Relaxed surfaces of TaNiSi (Pnma)

Miller indices refer to the conventional cell with roughly a = 6.2 Å, b = 3.7 Å, c = 7.0 Å. A slab's termination, or an adsorbate's site, needn't be the most stable one. Unless it was free, the lattice is the bulk crystal's, which may come from another functional.

A (101) slab (8 Ni, 8 Si and 8 Ta atoms), relaxed in r2SCAN:
24
Lattice="3.668 0 0 0 9.3459 0 0 0 23.3762" pbc="T T F"
Si 2.751 3.931 7.569
Ni 0.917 8.698 7.67
Ni 0.917 2.786 8.167
Si 2.751 7.563 8.432
Ta 2.751 0.946 8.579
Ta 0.917 5.603 8.554
Ta 2.751 3.667 10.16
Ta 0.917 8.44 10.246
Si 0.917 1.737 10.26
Ni 2.751 6.456 10.534
Si 0.917 5.308 11.171
Ni 2.751 0.927 11.303
Ni 0.917 3.16 12.073
Si 2.751 8.125 12.205
Ni 0.917 6.977 12.843
Si 2.751 2.35 13.117
Ta 2.751 4.993 13.13
Ta 0.917 0.42 13.216
Ta 0.917 3.141 14.797
Ta 2.751 7.83 14.822
Si 0.917 5.87 14.945
Ni 2.751 1.301 15.209
Ni 2.751 4.735 15.706
Si 0.917 0.156 15.808

A (101) slab with H added as an adsorbate (1 H, 16 Ni, 16 Si and 16 Ta atoms), relaxed in r2SCAN with the first 28 atoms held:
49
Lattice="7.336 0 0 0 9.3459 0 0 0 23.3762" pbc="T T F"
Si 2.751 3.931 6.319
Si 6.419 3.931 6.319
Ni 0.917 8.698 6.42
Ni 4.585 8.698 6.42
Ni 0.917 2.786 6.917
Ni 4.585 2.786 6.917
Si 2.751 7.563 7.182
Si 6.419 7.563 7.182
Ta 2.751 0.946 7.329
Ta 6.419 0.946 7.329
Ta 0.917 5.603 7.304
Ta 4.585 5.603 7.304
Ta 2.751 3.667 8.91
Ta 6.419 3.667 8.91
Si 0.917 1.737 9.01
Si 4.585 1.737 9.01
Ta 0.917 8.44 8.996
Ta 4.585 8.44 8.996
Ni 2.751 6.456 9.284
Ni 6.419 6.456 9.284
Si 0.917 5.308 9.921
Si 4.585 5.308 9.921
Ni 2.751 0.927 10.053
Ni 6.419 0.927 10.053
Ni 0.917 3.16 10.823
Ni 4.585 3.16 10.823
Si 2.751 8.125 10.955
Si 6.419 8.125 10.955
Ni 0.91 6.979 11.594
Ni 4.592 6.979 11.594
Si 2.751 2.337 11.812
Ta 0.886 0.42 11.95
Ta 4.616 0.42 11.95
Si 6.419 2.384 11.921
Ta 2.751 5.008 11.856
Ta 6.419 5.01 11.873
Ta 2.751 7.791 13.548
Ta 1.089 3.124 13.602
Ta 4.413 3.124 13.602
Ta 6.419 7.88 13.572
Si 0.87 5.864 13.687
Si 4.632 5.864 13.687
Ni 2.751 1.155 13.847
Ni 6.419 1.418 13.988
Ni 6.419 4.476 14.386
Si 0.899 0.181 14.549
Si 4.603 0.181 14.549
Ni 2.751 5.015 14.497
H 2.751 3.425 14.852

A (101) slab with H added as an adsorbate (1 H, 16 Ni, 16 Si and 16 Ta atoms), relaxed in r2SCAN with the first 28 atoms held:
49
Lattice="7.336 0 0 0 9.3459 0 0 0 23.3762" pbc="T T F"
Si 2.751 3.931 6.319
Si 6.419 3.931 6.319
Ni 0.917 8.698 6.42
Ni 4.585 8.698 6.42
Ni 0.917 2.786 6.917
Ni 4.585 2.786 6.917
Si 2.751 7.563 7.182
Si 6.419 7.563 7.182
Ta 2.751 0.946 7.329
Ta 6.419 0.946 7.329
Ta 0.917 5.603 7.304
Ta 4.585 5.603 7.304
Ta 2.751 3.667 8.91
Ta 6.419 3.667 8.91
Si 0.917 1.737 9.01
Si 4.585 1.737 9.01
Ta 0.917 8.44 8.996
Ta 4.585 8.44 8.996
Ni 2.751 6.456 9.284
Ni 6.419 6.456 9.284
Si 0.917 5.308 9.921
Si 4.585 5.308 9.921
Ni 2.751 0.927 10.053
Ni 6.419 0.927 10.053
Ni 0.917 3.16 10.823
Ni 4.585 3.16 10.823
Si 2.751 8.125 10.955
Si 6.419 8.125 10.955
Ni 0.917 6.989 11.51
Ni 4.585 6.975 11.629
Ta 0.917 0.412 11.948
Si 2.75 2.357 11.877
Si 6.42 2.357 11.877
Ta 2.787 4.993 11.885
Ta 6.383 4.993 11.885
Ta 4.585 0.421 11.954
Si 0.917 5.936 13.549
Ta 0.917 3.15 13.584
Ta 4.585 3.132 13.57
Ta 2.757 7.82 13.563
Ta 6.413 7.82 13.563
Si 4.585 5.823 13.77
Ni 2.747 1.269 13.924
Ni 6.423 1.269 13.924
Si 0.917 0.132 14.542
Si 4.585 0.16 14.543
Ni 2.66 4.81 14.517
Ni 6.51 4.81 14.517
H 0.917 4.195 15.205

A (101) slab (16 Ni, 16 Si and 16 Ta atoms), relaxed in HSE06+D4 with the first 28 atoms held:
48
Lattice="7.336 0 0 0 9.3459 0 0 0 23.3762" pbc="T T F"
Si 2.751 3.931 6.319
Si 6.419 3.931 6.319
Ni 0.917 8.698 6.42
Ni 4.585 8.698 6.42
Ni 0.917 2.786 6.917
Ni 4.585 2.786 6.917
Si 2.751 7.563 7.182
Si 6.419 7.563 7.182
Ta 2.751 0.946 7.329
Ta 6.419 0.946 7.329
Ta 0.917 5.603 7.304
Ta 4.585 5.603 7.304
Ta 2.751 3.667 8.91
Ta 6.419 3.667 8.91
Si 0.917 1.737 9.01
Si 4.585 1.737 9.01
Ta 0.917 8.44 8.996
Ta 4.585 8.44 8.996
Ni 2.751 6.456 9.284
Ni 6.419 6.456 9.284
Si 0.917 5.308 9.921
Si 4.585 5.308 9.921
Ni 2.751 0.927 10.053
Ni 6.419 0.927 10.053
Ni 0.917 3.16 10.823
Ni 4.585 3.16 10.823
Si 2.751 8.125 10.955
Si 6.419 8.125 10.955
Ni 0.917 6.995 11.568
Ni 4.585 6.995 11.568
Si 2.751 2.367 11.827
Si 6.419 2.367 11.827
Ta 0.917 0.444 11.923
Ta 4.585 0.444 11.923
Ta 2.751 5 11.851
Ta 6.419 5 11.851
Ta 0.917 3.162 13.504
Ta 4.585 3.162 13.504
Si 0.917 5.872 13.628
Si 4.585 5.872 13.628
Ta 2.751 7.827 13.561
Ta 6.419 7.827 13.561
Ni 2.751 1.306 13.917
Ni 6.419 1.306 13.917
Ni 2.751 4.752 14.436
Ni 6.419 4.752 14.436
Si 0.917 0.13 14.482
Si 4.585 0.13 14.482

A (101) slab with H added as an adsorbate (1 H, 16 Ni, 16 Si and 16 Ta atoms), relaxed in HSE06+D4 with the first 28 atoms held:
49
Lattice="7.336 0 0 0 9.3459 0 0 0 23.3762" pbc="T T F"
Si 2.751 3.931 6.319
Si 6.419 3.931 6.319
Ni 0.917 8.698 6.42
Ni 4.585 8.698 6.42
Ni 0.917 2.786 6.917
Ni 4.585 2.786 6.917
Si 2.751 7.563 7.182
Si 6.419 7.563 7.182
Ta 2.751 0.946 7.329
Ta 6.419 0.946 7.329
Ta 0.917 5.603 7.304
Ta 4.585 5.603 7.304
Ta 2.751 3.667 8.91
Ta 6.419 3.667 8.91
Si 0.917 1.737 9.01
Si 4.585 1.737 9.01
Ta 0.917 8.44 8.996
Ta 4.585 8.44 8.996
Ni 2.751 6.456 9.284
Ni 6.419 6.456 9.284
Si 0.917 5.308 9.921
Si 4.585 5.308 9.921
Ni 2.751 0.927 10.053
Ni 6.419 0.927 10.053
Ni 0.917 3.16 10.823
Ni 4.585 3.16 10.823
Si 2.751 8.125 10.955
Si 6.419 8.125 10.955
Ni 0.91 6.991 11.558
Ni 4.592 6.991 11.558
Si 2.751 2.351 11.786
Ta 2.751 5.01 11.833
Ta 0.894 0.439 11.909
Ta 4.608 0.439 11.909
Si 6.419 2.386 11.887
Ta 6.419 5.002 11.854
Ta 1.066 3.153 13.55
Ta 4.436 3.153 13.55
Ta 2.751 7.804 13.539
Si 0.884 5.878 13.621
Si 4.618 5.878 13.621
Ta 6.419 7.86 13.555
Ni 2.751 1.185 13.827
Ni 6.419 1.385 13.939
Ni 6.419 4.581 14.395
Si 0.905 0.152 14.474
Si 4.597 0.151 14.474
Ni 2.751 5.041 14.477
H 2.751 3.401 14.741
